Relaxed structures: amorphous SiO2/HfO2 with an oxide layer of 75% Li and 25% Be

Each slab has the added oxide between SiO2 below and HfO2 above. Learned potentials melted, quenched and relaxed it. DFT then relaxed only its middle, for up to 12 steps.

A slab (Be2Hf24Li6O101Si24), relaxed in r2SCAN:
157
Lattice="10.5 0 0 0 10.5 0 0 0 27" pbc="T T F"
O 8.869 8.301 5.02
O 10.175 5.834 5.142
O 0.759 0.532 5.278
O 0.396 3.266 5.323
O 6.502 7.397 5.268
O 6.655 10.052 5.271
O 6.299 2.237 5.407
O 8.28 4 5.422
O 0.887 8.255 5.582
Si 10.03 7.358 5.708
Si 7.415 8.677 5.665
Si 9.808 4.388 5.816
O 5.803 4.938 5.82
Si 6.811 3.659 6.013
Si 0.844 1.93 6.128
Si 6.358 0.833 6.252
Si 0.954 9.727 6.264
Si 6.037 6.415 6.463
O 2.39 1.992 6.691
O 2.43 9.941 6.932
O 4.859 0.7 6.968
O 4.779 7.23 7.105
O 7.738 0.859 7.15
O 10.222 1.77 7.328
O 9.678 7.114 7.272
O 7.6 8.695 7.307
O 10.159 9.803 7.286
Si 3.263 0.778 7.402
O 9.866 4.404 7.431
O 6.827 3.411 7.61
O 7.197 6.24 7.622
Si 9.21 0.554 7.797
Si 8.287 7.394 8.04
O 2.878 5.903 8.172
O 4.265 3.652 8.429
Si 3.914 7.117 8.448
O 1.558 3.8 8.686
Si 5.874 3.383 8.918
Si 0.061 4.368 8.874
O 3.081 8.431 8.898
O 3.119 0.927 8.999
Si 2.988 4.479 9.03
O 8.675 0.368 9.325
O 8.628 7.582 9.59
O 6.449 2.009 9.675
O 0.021 5.781 9.69
O 4.939 6.922 9.697
O 9.774 3.393 9.9
O 6.163 4.562 9.986
O 0.701 8.319 9.963
O 0.754 1.224 10.274
Si 10.063 7.221 10.29
Si 2.254 8.526 10.282
Si 2.365 0.972 10.437
Si 7.587 1.047 10.367
O 3.18 4.526 10.615
Si 10.178 2.232 10.958
O 2.484 9.935 11.048
Si 4.542 7.188 11.236
O 6.704 0.073 11.325
O 2.91 7.429 11.322
O 8.701 1.69 11.388
O 3.091 1.921 11.458
Be 3.664 3.322 11.466
Si 5.984 4.634 11.606
O 5.107 8.591 11.814
Li 9.23 5.321 11.876
O 9.887 7.135 11.875
O 5.079 3.402 12.107
O 5.149 5.998 12.132
O 7.471 4.737 12.192
O 0.392 2.756 12.293
Si 6.458 9.354 12.4
O 7.696 8.405 12.526
Be 9.102 8.039 12.901
Li 3.496 9.41 12.874
Li 5.734 1.808 12.956
O 9.825 4.789 13.531
Si 0.334 3.532 13.718
Li 1.065 7.881 13.694
O 5.885 9.923 13.818
O 7.249 2.209 13.857
Hf 7.877 3.959 14.056
O 9.869 8.54 14.134
O 1.857 3.75 14.233
Li 4.836 5.916 14.187
Li 8.645 1.241 14.401
O 2.632 8.654 14.351
O 6.115 4.735 14.614
O 9.907 2.695 14.807
O 7.511 8.182 15.799
Hf 6.127 9.502 15.824
O 7.953 0.233 15.924
O 4.257 0.211 15.985
O 4.054 5.504 15.958
Hf 9.319 9.036 15.953
Hf 2.495 4.141 16.102
O 0.773 5.289 16.12
Hf 2.752 9.282 16.139
O 7.955 4.07 16.171
O 0.821 10.164 16.159
Hf 5.866 4.142 16.499
O 4.085 2.95 16.608
O 4.723 8.207 16.555
Hf 9.855 3.853 16.697
O 1.288 2.737 16.942
O 9.976 7.737 17.18
O 2.365 7.742 17.439
O 6.287 2.395 17.556
Hf 0.689 0.967 17.683
Hf 7.838 1.118 17.746
Hf 4.472 1.264 17.652
Hf 4.146 6.6 17.663
O 9.468 2.259 17.793
Hf 0.751 6.473 17.767
O 5.773 5.35 18.045
O 6.073 10.38 17.983
O 2.619 0.227 18.093
O 2.582 5.194 18.117
O 9.482 10.296 18.138
O 9.776 5.07 18.235
O 0.792 1.119 19.808
O 4.296 1.114 19.808
O 7.801 1.118 19.812
O 0.796 6.37 19.82
O 4.298 6.365 19.817
O 7.803 6.367 19.816
O 0.799 3.842 20.016
O 4.296 3.838 20.006
O 7.801 3.841 20.011
O 0.8 9.089 20.008
O 4.301 9.087 20.002
O 7.804 9.09 20.006
Hf 2.549 4.956 20.303
Hf 6.048 4.955 20.297
Hf 9.55 4.959 20.304
Hf 2.55 10.204 20.288
Hf 6.052 10.205 20.291
Hf 9.551 10.209 20.294
Hf 0.798 2.367 21.398
Hf 4.296 2.367 21.393
Hf 7.798 2.369 21.398
Hf 0.801 7.623 21.403
Hf 4.302 7.621 21.398
Hf 7.803 7.621 21.398
O 2.546 1.074 21.759
O 6.048 1.074 21.764
O 9.548 1.076 21.769
O 2.55 3.515 21.831
O 6.045 3.516 21.821
O 9.548 3.518 21.83
O 2.55 6.328 21.774
O 6.053 6.325 21.769
O 9.55 6.329 21.778
O 2.553 8.77 21.821
O 6.052 8.768 21.819
O 9.552 8.772 21.826

A slab (Be2Hf24Li6O101Si24), relaxed in r2SCAN:
157
Lattice="10.5 0 0 0 10.5 0 0 0 27" pbc="T T F"
O 4.819 0.511 5.176
O 2.461 5.691 5.34
O 5.513 8.206 5.328
O 1.726 8.403 5.443
O 7.354 10.024 5.444
O 10.147 10.12 5.416
O 2.208 0.648 5.504
O 3.628 3.132 5.53
O 5.112 5.533 5.517
O 7.657 6.452 5.481
O 10.402 6.494 5.71
Si 5.764 9.775 5.771
Si 3.611 1.467 5.853
Si 3.704 4.766 5.943
Si 6.106 6.777 5.92
Si 1.202 9.896 5.923
Si 1.471 6.856 5.978
Si 8.765 9.824 6.261
Si 8.962 6.721 6.452
O 8.879 8.307 6.857
O 5.441 9.821 7.379
O 8.666 0.412 7.451
O 3.866 1.414 7.453
O 6.324 6.992 7.525
O 1.096 9.805 7.527
O 8.414 3.063 7.598
O 3.632 4.993 7.563
O 1.766 6.825 7.587
O 8.94 5.704 7.732
Si 7.987 1.631 8.247
Si 5.03 0.634 8.27
O 6.371 1.542 8.32
Si 3.048 6.274 8.408
Si 8.961 4.293 8.528
O 4.09 7.516 8.606
O 0.04 3.918 8.889
Si 5.661 7.349 8.931
Si 0.889 10.387 9.04
O 0.353 1.423 9.145
O 4.679 10.498 9.643
O 6.51 8.493 9.685
O 10.223 9.489 9.743
O 8.302 1.467 9.837
O 8.013 4.407 9.767
O 2.684 5.7 9.889
Si 0.502 2.814 9.992
O 5.66 6.113 10.023
O 2.172 10.254 9.982
Li 6.277 4.214 10.072
O 2.007 2.666 10.551
Si 3.589 10.214 10.797
Si 6.956 8.772 11.212
Si 9.796 9.48 11.283
Si 7.895 1.123 11.366
O 10.28 3.261 11.441
Si 2.998 5.217 11.399
O 8.55 8.43 11.429
O 3.901 3.84 11.511
Li 8.381 4.513 11.46
O 6.838 10.354 11.528
O 3.843 1.107 11.619
Si 5.639 6.207 11.672
O 3.82 8.958 11.675
Si 3.056 2.464 11.782
O 9.326 0.432 11.896
O 6.46 4.892 12.037
O 7.358 2.409 12.116
O 4.061 6.23 12.149
O 1.602 5.101 12.197
O 6.3 7.613 12.173
O 0.433 8.834 12.219
Si 0.17 4.403 12.633
O 9.44 5.427 12.72
Be 6.659 3.559 12.85
Li 9.285 7.25 12.895
Li 3.272 7.869 12.97
O 2.514 2.387 13.295
Li 0.507 1.747 13.383
Si 0.671 8.902 13.835
O 0.269 3.601 14.025
O 1.816 7.819 14.213
O 0.784 10.486 14.236
O 6.639 3.801 14.309
Li 8.314 5.09 14.391
O 9.896 8.205 14.602
Be 3.023 2.003 14.675
O 4.297 1.674 15.517
O 1.897 2.096 15.82
O 9.806 5.497 15.795
O 1.859 5.417 15.9
O 4.637 5.647 15.897
O 4.444 8.991 15.925
O 9.804 2.047 15.955
O 7.157 5.753 15.983
Hf 0.672 7.123 15.968
O 6.975 9.056 15.979
Hf 0.456 3.811 16.1
Hf 5.957 3.975 16.095
Hf 0.596 0.45 16.229
O 6.851 1.951 16.176
Hf 5.683 0.243 16.325
Hf 5.693 7.334 16.389
O 1.392 9.072 16.392
O 9.491 0.093 17.403
Hf 8.387 2.041 17.443
Hf 3.186 5.473 17.421
O 9.566 7.444 17.377
Hf 3.201 2.051 17.475
O 4.354 3.687 17.463
Hf 8.521 5.598 17.464
Hf 3.086 8.992 17.484
Hf 8.293 9.002 17.515
O 9.564 3.82 17.655
O 4.308 0.292 17.763
O 4.299 7.287 17.811
O 1.781 0.469 17.921
O 1.806 3.73 17.88
O 7.093 3.882 17.859
O 1.811 7.142 17.852
O 7.002 0.228 17.979
O 7.015 7.309 17.984
O 2.947 2.034 19.578
O 8.2 2.034 19.596
O 2.942 5.532 19.578
O 8.195 5.538 19.596
O 2.948 9.047 19.579
O 8.203 9.044 19.597
O 0.417 2.034 19.783
O 5.674 2.036 19.789
O 0.414 5.533 19.779
O 5.669 5.538 19.782
O 0.42 9.036 19.784
O 5.675 9.039 19.788
Hf 1.535 0.286 20.065
Hf 6.789 0.287 20.082
Hf 1.531 3.784 20.062
Hf 6.785 3.787 20.078
Hf 1.529 7.285 20.061
Hf 6.784 7.287 20.079
Hf 4.194 2.035 21.169
Hf 9.451 2.032 21.179
Hf 4.193 5.535 21.167
Hf 9.449 5.532 21.178
Hf 4.197 9.039 21.167
Hf 9.454 9.034 21.179
O 2.903 0.291 21.54
O 2.9 3.787 21.535
O 2.9 7.288 21.53
O 0.101 0.283 21.599
O 5.343 0.286 21.601
O 8.158 0.286 21.558
O 0.096 3.783 21.597
O 5.34 3.789 21.596
O 8.153 3.785 21.552
O 0.097 7.28 21.594
O 5.339 7.286 21.598
O 8.154 7.287 21.553

A slab (Be2Hf24Li6O101Si24), relaxed in r2SCAN:
157
Lattice="10.5 0 0 0 10.5 0 0 0 28" pbc="T T F"
O 3.032 5.545 5.478
O 1.016 7.548 5.513
O 3.666 2.724 5.555
O 10.329 9.98 5.704
O 8.821 7.913 5.779
O 4.324 0.111 5.94
O 6.169 8.656 5.903
O 1.853 0.997 6.086
O 6.963 6.157 6.143
O 3.54 8.05 6.141
O 9.912 2.078 6.2
Si 3.625 4.202 6.245
Si 2.386 6.914 6.16
Si 10.304 8.427 6.182
Si 3.38 1.358 6.407
Si 7.364 7.682 6.447
Si 0.332 0.782 6.522
Si 4.714 9.126 6.484
O 7.902 3.769 6.631
O 5.187 4.408 6.612
O 10.488 4.592 6.923
Si 6.7 4.818 6.989
Si 9.413 3.357 7.067
O 2.556 3.998 7.468
O 1.871 6.428 7.644
O 10.494 8.426 7.812
Si 1.29 4.928 7.88
O 3.558 1.579 8.014
O 7.48 7.823 8.046
O 0.295 0.471 8.125
O 4.841 9.188 8.086
O 9.469 2.91 8.628
O 6.757 5.049 8.6
Si 10.331 9.633 8.901
O 8.727 9.862 9.118
O 4.723 3.605 9.228
Si 4.343 2.011 9.335
O 5.603 0.947 9.362
O 0.883 4.561 9.4
Si 7.873 8.528 9.427
Si 5.226 9.863 9.5
Si 5.923 4.481 9.844
Si 10.22 3.52 9.964
O 6.497 9.023 10.128
O 8.791 7.633 10.437
O 0.398 9.232 10.364
O 3.417 1.692 10.606
O 4.188 9.684 10.724
O 6.774 3.472 10.77
O 9.176 4.472 10.803
O 5.477 5.736 10.801
O 0.329 2.437 10.949
Li 2.1 2.855 11.228
Be 3.582 0.402 11.442
Si 9.981 8.288 11.376
Si 7.972 3.981 11.75
Li 5.553 8.863 11.791
O 0.511 7.274 12.06
Li 9.802 1.652 12.326
Si 5.957 6.032 12.337
O 2.047 5.198 12.497
O 9.208 9.178 12.476
O 7.323 5.205 12.61
O 8.371 2.81 12.745
O 3.685 3.124 12.801
O 6.261 7.529 12.769
O 3.5 0.465 12.989
Si 3.313 4.602 13.307
O 4.654 5.577 13.275
Si 1.109 6.365 13.267
Si 4.013 1.793 13.764
O 9.112 0.759 13.987
O 5.624 1.563 13.993
O 10.347 5.672 14.009
Si 8.934 9.65 14.034
O 2.177 7.194 14.209
Be 6.675 7.867 14.289
O 7.352 9.374 14.446
Hf 7.54 2.039 14.464
Li 5.166 10.112 14.69
Li 1.435 9.606 14.786
O 2.958 4.706 14.866
O 10.101 8.949 14.917
O 3.225 2.059 15.132
O 7.368 3.904 15.135
O 5.23 8.063 15.117
Hf 3.854 6.621 15.332
O 7.565 6.989 15.324
Hf 8.956 5.632 15.422
O 7.877 1.593 16.406
O 4.864 5.08 16.442
Hf 3.352 3.462 16.581
O 5.202 10.331 16.582
O 10.166 6.6 16.701
O 1.429 9.926 16.66
O 9.072 4.066 16.836
Hf 6.544 8.874 16.755
O 1.3 4.084 16.864
O 5.15 2.579 16.972
Hf 10.328 8.655 17.009
O 3.111 6.899 17.097
O 8.465 9.431 17.062
Hf 6.942 3.436 17.194
Si 10.423 3.613 17.608
Li 2.753 8.68 17.663
O 5.776 7.595 17.936
O 2.948 2.018 17.97
O 10.357 2.042 17.987
Hf 8.4 0.681 18.244
Hf 4.984 0.934 18.245
Hf 1.427 5.992 18.232
Hf 1.546 0.64 18.3
Hf 4.964 5.913 18.328
O 1.11 7.87 18.346
O 6.572 4.782 18.643
O 6.919 2.063 18.671
O 3.185 4.864 18.703
O 6.659 10.064 18.677
O 10.212 10.09 18.732
O 10.442 4.668 18.838
O 3.286 10.104 18.777
O 1.479 0.743 20.425
O 4.987 0.745 20.42
O 8.489 0.739 20.429
O 1.476 5.99 20.425
O 4.985 5.99 20.421
O 8.481 5.989 20.425
O 1.48 3.466 20.614
O 4.983 3.468 20.614
O 8.48 3.461 20.614
O 1.484 8.718 20.616
O 4.988 8.72 20.605
O 8.49 8.715 20.616
Hf 3.23 4.586 20.907
Hf 6.734 4.586 20.908
Hf 10.229 4.585 20.907
Hf 3.237 9.837 20.903
Hf 6.74 9.837 20.903
Hf 10.237 9.838 20.914
Hf 1.482 2.001 22.006
Hf 4.984 2.002 22.003
Hf 8.482 2.001 22.009
Hf 8.483 7.25 22.007
Hf 1.481 7.252 22.005
Hf 4.984 7.255 21.998
O 3.238 0.713 22.371
O 6.734 0.714 22.372
O 10.237 0.712 22.386
O 3.231 3.154 22.434
O 6.732 3.155 22.438
O 10.23 3.153 22.434
O 3.232 5.965 22.371
O 6.734 5.964 22.377
O 10.231 5.961 22.377
O 3.237 8.404 22.428
O 6.732 8.405 22.429
O 10.234 8.402 22.441

A slab (Be2Hf24Li6O101Si24), relaxed in r2SCAN:
157
Lattice="10.5 0 0 0 10.5 0 0 0 28" pbc="T T F"
O 9.397 2.346 5.437
O 8.346 4.826 5.444
O 0.727 4.237 5.47
Si 9.644 3.925 5.839
O 1.41 1.772 5.906
O 10.32 10.194 5.928
O 3.377 3.662 6.114
O 6.551 6.678 6.05
Si 10.37 1.303 6.223
Si 1.814 3.294 6.317
O 2.364 9.515 6.432
Si 7.235 5.285 6.56
O 6.019 4.172 6.705
O 4.699 8.564 6.656
Si 0.819 9.331 6.882
O 4.219 6.012 6.975
Si 5.361 7.169 7.042
Si 4.443 4.417 7.098
O 0.429 7.787 7.211
O 9.6 4.135 7.426
Si 3.451 9.07 7.56
O 9.992 1.498 7.804
O 1.483 3.366 7.915
O 7.773 5.666 8.07
O 2.749 7.837 8.398
O 0.869 9.965 8.383
Si 0.24 4.218 8.544
O 4.112 3.984 8.623
Si 1.226 7.245 8.559
O 5.928 7.349 8.57
O 4.053 10.207 8.563
O 0.948 5.666 8.656
Si 10.428 0.563 9.058
Si 6.984 6.384 9.276
O 8.99 10.383 9.473
O 6.296 0.31 9.794
O 9.999 3.702 9.873
O 0.647 7.869 9.923
Si 4.696 0.053 9.986
Si 4.562 4.58 10.079
O 6.014 5.343 10.069
O 8.069 7.308 10.056
O 3.892 1.39 10.29
Si 7.774 0.335 10.436
O 0.575 1.108 10.49
O 3.295 5.498 10.52
O 8.151 1.866 10.915
Si 9.093 3.205 11.124
O 4.378 9.488 11.183
O 4.715 3.535 11.293
Si 0.764 7.862 11.514
Si 8.236 8.074 11.485
O 8.12 4.412 11.579
O 7.687 9.614 11.557
Si 4.018 2.112 11.727
Si 0.895 1.718 12.037
Si 2.895 5.979 12.011
O 1.335 6.435 12.021
O 9.762 8.137 12.034
O 2.419 2.268 12.121
O 1.842 8.986 12.056
O 10.204 2.855 12.256
O 3.855 7.26 12.287
O 7.341 7.039 12.381
Si 3.487 8.828 12.37
O 5.068 1.419 12.692
Si 7.711 5.448 12.781
O 3.195 4.955 13.194
Li 6.059 2.942 13.262
O 0.631 0.884 13.413
Li 6.475 0.21 13.476
O 6.367 4.931 13.486
O 9.03 5.688 13.631
Li 6.397 7.471 13.908
O 3.608 9.309 13.896
Li 1.74 9.98 13.968
O 8.29 0.717 14.294
Hf 4.556 5.111 14.569
O 6.599 9.126 14.602
O 4.984 3.12 14.836
Hf 9.787 1.722 14.902
O 0.723 3.846 14.948
O 5.063 6.942 15.055
O 8.674 3.383 15.449
Hf 9.821 5.256 15.36
Hf 4.825 8.878 15.682
O 4.776 0.446 15.816
Hf 7.994 9.724 15.949
Si 4.628 2.032 15.963
O 0.325 6.817 16.002
O 10.002 0.153 16.176
O 3.271 5.199 16.171
O 3.028 2.176 16.449
O 7.798 5.594 16.454
Be 7.892 4.051 16.604
Hf 1.719 3.795 16.682
O 7.31 0.766 16.828
O 8.807 8.223 17.135
O 6.342 8.686 17.151
O 0.277 2.344 17.289
O 5.374 2.666 17.321
O 3.745 8.111 17.314
O 0.042 4.771 17.456
Be 9.8 3.469 17.863
Hf 3.649 6.173 17.942
Hf 7.327 6.953 17.898
O 8.23 3.421 17.981
Hf 0.051 7.181 17.959
Hf 0.176 0.409 18.13
O 0.795 9.037 18.118
Hf 7.122 1.796 18.418
O 2.935 3.998 18.392
Li 5.266 9.431 18.525
Hf 3.645 2.154 18.551
O 5.51 6.18 18.701
O 1.909 6.555 18.806
Li 2.49 8.601 18.799
O 8.888 0.808 18.943
O 2.059 0.937 18.869
O 8.914 6.388 18.938
O 5.303 0.852 18.989
O 0.151 2.291 20.573
O 3.657 2.287 20.57
O 7.157 2.289 20.571
O 0.15 7.543 20.585
O 3.656 7.539 20.583
O 7.158 7.541 20.584
O 0.159 5.016 20.778
O 3.659 5.014 20.774
O 7.161 5.014 20.776
O 0.158 10.263 20.771
O 3.658 10.261 20.768
O 7.159 10.261 20.771
Hf 1.908 0.877 21.054
Hf 5.41 0.876 21.054
Hf 8.908 0.879 21.056
Hf 1.909 6.129 21.068
Hf 5.411 6.128 21.067
Hf 8.909 6.132 21.071
Hf 0.159 3.54 22.16
Hf 3.659 3.538 22.157
Hf 7.16 3.538 22.159
Hf 0.158 8.796 22.166
Hf 3.659 8.794 22.163
Hf 7.159 8.794 22.166
O 1.908 2.246 22.525
O 5.409 2.245 22.526
O 8.907 2.246 22.531
O 1.906 7.5 22.538
O 5.408 7.499 22.54
O 8.906 7.5 22.546
O 1.912 4.686 22.591
O 5.409 4.685 22.59
O 8.91 4.687 22.592
O 1.91 9.941 22.585
O 5.407 9.941 22.586
O 8.909 9.943 22.588

A slab (Be2Hf24Li6O101Si24), relaxed in r2SCAN:
157
Lattice="10.5 0 0 0 10.5 0 0 0 27" pbc="T T F"
O 6.332 1.3 5.134
O 9.19 0.723 5.155
O 3.861 0.31 5.298
O 1.359 10.039 5.381
O 3.289 8.157 5.561
O 3.444 5.372 5.714
Si 7.74 1.018 5.909
Si 2.856 9.693 5.944
Si 10.483 0.13 6.026
Si 4.929 1.329 5.988
O 4.402 2.863 6.068
Si 3.821 6.833 6.341
O 5.456 6.79 6.358
O 7.414 4.981 6.627
O 1.947 3.514 6.713
Si 3.469 4.04 6.664
O 8.003 7.577 6.724
O 7.447 10.14 6.691
O 0.426 1.409 6.896
O 7.867 2.301 6.895
O 9.841 3.925 6.862
O 9.927 9.384 6.9
Si 6.879 6.454 7.052
Si 0.567 2.962 7.288
Si 8.284 3.799 7.323
Si 8.409 9.022 7.329
O 5.157 0.792 7.522
O 3.045 9.826 7.574
O 3.082 6.84 7.819
O 3.98 4.497 8.169
O 5.314 8.679 8.342
Si 4.472 10.071 8.347
O 6.716 6.516 8.672
O 0.556 2.949 8.906
O 8.104 3.951 8.915
O 8.279 9.181 8.921
Si 3.014 6.567 9.459
Si 5.806 7.61 9.468
O 3.588 2.531 9.686
Si 4.121 4.018 9.67
O 4.191 0.044 9.866
O 1.597 7.17 9.967
O 5.656 4.058 10.117
O 4.388 7.196 10.114
Si 7.207 3.584 10.249
O 3.098 5.124 10.27
O 1.743 0.999 10.389
Si 0.699 2.297 10.362
O 7.268 1.969 10.486
Si 8.312 8.678 10.483
Si 3.359 1.235 10.601
O 9.573 7.665 10.636
O 6.787 8.046 10.687
O 9.82 1.619 10.759
Li 1.583 9.753 11.044
Si 0.529 7.192 11.234
O 8.351 10.065 11.272
Si 8.402 1.169 11.366
O 1.234 3.381 11.401
O 7.694 4.339 11.596
O 3.703 1.746 12.108
O 0.402 5.8 12.062
O 1.067 8.359 12.189
O 3.15 9.833 12.184
Li 6.299 7.285 12.557
Si 0.986 4.354 12.704
O 8.317 1.55 12.9
Be 2.369 8.709 12.944
O 8.143 7.842 13.099
Si 3.798 0.443 13.2
Si 7.255 4.579 13.164
Li 3.875 3.383 13.283
O 6.043 5.632 13.449
O 5.38 0.482 13.489
O 2.406 4.596 13.483
Li 9.523 6.657 13.604
O 10.461 3.641 13.675
O 6.429 3.324 13.9
Li 9.787 2.004 14.034
O 8.527 5.104 13.983
O 5.796 8.262 14.174
O 2.868 8.41 14.302
Hf 6.906 1.364 14.4
Si 7.38 8.439 14.356
O 2.868 0.646 14.482
O 7.883 9.995 14.734
Be 4.342 8.029 14.798
O 0.561 5.893 15.359
O 4.161 6.409 15.377
O 8.495 2.417 15.457
Hf 5.663 4.995 15.465
Hf 2.315 4.92 15.584
O 4.141 3.66 15.696
Hf 9.532 4.408 15.662
O 7.972 7.796 15.785
O 0.578 8.527 15.852
Hf 2.324 9.708 15.946
O 0.959 3.436 15.998
O 5.932 1.316 16.225
O 4.274 8.959 16.178
O 0.354 0.493 16.261
O 7.553 4.817 16.322
Hf 9.323 9.623 16.324
Li 5.936 9.818 16.763
O 2.796 0.846 17.166
Hf 4.265 2.251 17.292
O 5.708 5.934 17.303
O 2.439 6.027 17.27
Hf 0.662 7.084 17.29
O 8.174 0.299 17.357
Hf 0.976 2.042 17.404
Hf 7.722 2.182 17.374
O 9.542 5.823 17.369
Hf 4.219 7.354 17.407
Hf 7.641 6.684 17.488
O 9.567 3.016 17.807
O 2.37 8.514 17.823
O 5.982 3.157 17.94
O 2.603 3.259 17.918
O 6.086 8.319 17.93
O 9.475 8.381 17.897
O 0.761 1.983 19.522
O 4.257 1.984 19.524
O 7.76 1.983 19.523
O 0.761 7.234 19.526
O 4.258 7.233 19.527
O 7.757 7.235 19.527
O 0.758 4.505 19.715
O 4.259 4.506 19.72
O 7.759 4.506 19.718
O 0.758 9.755 19.717
O 4.261 9.758 19.716
O 7.758 9.755 19.72
Hf 2.508 3.388 20.008
Hf 6.008 3.388 20.008
Hf 9.508 3.387 20.007
Hf 2.51 8.638 20.01
Hf 6.007 8.636 20.013
Hf 9.508 8.637 20.012
Hf 0.759 0.722 21.104
Hf 4.26 0.722 21.105
Hf 7.759 0.721 21.106
Hf 0.759 5.971 21.105
Hf 4.258 5.972 21.108
Hf 7.759 5.971 21.106
O 2.507 2.011 21.48
O 6.01 2.006 21.475
O 9.508 2.007 21.476
O 2.506 4.82 21.534
O 6.01 4.816 21.537
O 9.509 4.818 21.535
O 2.508 7.262 21.483
O 6.006 7.257 21.483
O 9.509 7.258 21.48
O 2.51 10.072 21.533
O 6.008 10.066 21.542
O 9.509 10.068 21.538

A slab (Be2Hf24Li6O101Si24), relaxed in r2SCAN:
157
Lattice="10.5 0 0 0 10.5 0 0 0 27" pbc="T T F"
O 3.067 4.83 5.207
O 5.625 4.54 5.327
O 4.667 7.1 5.276
O 2.52 8.545 5.402
O 5.421 1.825 5.588
O 1.335 2.779 5.617
Si 4.436 5.567 5.721
O 0.04 7.7 5.737
O 4.965 9.688 5.72
O 0.708 10.421 5.66
O 9.241 5.176 5.848
Si 4.02 8.399 6.012
O 3.071 0.876 6.109
O 7.597 3.036 6.086
Si 1.106 8.886 6.12
Si 1.522 1.25 6.223
Si 5.995 3.208 6.192
Si 2.011 4.146 6.249
Si 4.64 0.647 6.354
Si 10.241 6.297 6.515
O 1.077 5.396 6.703
Si 8.636 4.002 6.817
O 4.352 5.691 7.342
O 9.753 3.099 7.558
O 2.792 3.655 7.602
O 3.855 8.33 7.641
O 5.402 3.393 7.716
O 1.316 8.785 7.746
O 1.115 1.322 7.768
O 5.012 0.699 7.938
O 9.558 6.74 7.934
O 7.817 4.798 7.973
Si 4.153 4.334 8.201
Si 10.461 2.067 8.576
Si 2.661 8.774 8.664
Si 8.626 5.834 8.903
O 9.315 1.046 9.018
Li 8.858 9.841 9.239
Si 4.318 0.773 9.403
O 7.489 6.863 9.421
O 3.129 10.159 9.384
O 0.51 2.904 9.839
O 4.062 4.582 9.773
O 2.604 7.663 9.832
Li 8.011 2.016 9.859
O 3.714 2.163 9.882
O 9.185 5.095 10.21
O 7.209 9.27 10.189
O 5.58 0.675 10.412
O 5.196 7.5 10.608
Si 6.779 7.725 10.551
Si 3.764 3.434 10.941
Si 3.608 7.33 11.078
Si 6.7 10.438 11.273
O 8.02 0.937 11.421
Si 0.748 2.841 11.445
O 2.299 3.233 11.63
O 3.243 5.968 11.776
O 0.131 1.38 11.925
Si 9.19 5.058 11.861
O 7.441 7.523 12.034
O 4.916 3.552 12.066
O 9.497 9.36 12.114
O 10.368 3.994 12.204
O 3.506 8.475 12.222
O 9.77 6.548 12.321
Si 9.33 0.517 12.393
O 7.797 4.644 12.547
Si 8.901 7.907 12.695
O 6.275 9.914 12.677
Li 5.424 8.337 13.013
Be 3.639 5.647 13.207
O 2.243 10.103 13.628
Hf 6.108 4.149 13.665
Li 0.928 5.857 13.775
O 5.058 5.971 13.806
Si 2.952 8.638 13.77
O 8.89 0.813 13.896
Li 6.918 0.547 13.961
O 2.55 4.936 14.002
O 1.909 2.399 14.198
O 1.778 7.58 14.22
O 8.937 8.056 14.264
O 6.693 2.407 14.494
O 4.352 8.396 14.605
Li 0.184 8.955 14.608
Si 2.773 3.598 14.823
O 4.393 3.316 14.914
Hf 1.969 0.722 15.189
O 6.619 5.156 15.594
O 0.369 5.684 15.75
O 0.07 0.269 15.791
Hf 5.406 6.942 15.761
Be 8.789 7.801 15.768
O 6.903 0.219 15.859
Hf 8.786 1.378 15.934
O 3.806 0.737 15.997
O 2.112 9.258 16.041
Hf 5.517 1.889 16.158
O 3.553 6.281 16.244
O 9.971 2.879 16.398
O 2.311 3.649 16.42
Hf 1.655 7.15 16.359
O 7.356 7.869 16.36
O 10.148 8.092 16.497
O 7.414 2.554 16.996
O 5.07 8.48 17.22
Hf 0.099 4.5 17.261
O 5.093 3.305 17.524
Hf 7.006 4.444 17.454
Hf 3.646 4.709 17.545
Hf 6.845 9.544 17.454
Hf 0.351 9.67 17.549
Hf 3.509 9.736 17.523
O 8.827 0.091 17.745
O 8.821 5.316 17.866
O 5.439 5.808 17.917
O 5.349 0.442 17.981
O 1.847 0.538 17.982
O 1.769 5.626 17.999
O 1.882 8.293 18.104
O 0.078 4.514 19.613
O 3.575 4.512 19.614
O 7.075 4.513 19.612
O 0.076 9.764 19.611
O 3.575 9.762 19.612
O 7.077 9.763 19.61
O 0.078 1.791 19.806
O 3.577 1.79 19.806
O 7.076 1.789 19.805
O 0.077 7.04 19.806
O 3.577 7.038 19.809
O 7.078 7.039 19.805
Hf 1.826 0.677 20.096
Hf 5.326 0.676 20.095
Hf 8.827 0.677 20.094
Hf 1.826 5.926 20.098
Hf 5.326 5.926 20.097
Hf 8.827 5.926 20.097
Hf 0.077 3.262 21.195
Hf 3.577 3.261 21.197
Hf 7.077 3.261 21.196
Hf 0.077 8.513 21.196
Hf 3.578 8.512 21.197
Hf 7.077 8.512 21.193
O 1.828 2.115 21.62
O 5.327 2.116 21.62
O 8.826 2.115 21.619
O 1.824 4.557 21.572
O 5.326 4.558 21.572
O 8.826 4.555 21.569
O 1.827 7.365 21.622
O 5.328 7.367 21.619
O 8.827 7.365 21.621
O 1.825 9.807 21.57
O 5.327 9.807 21.569
O 8.825 9.806 21.567
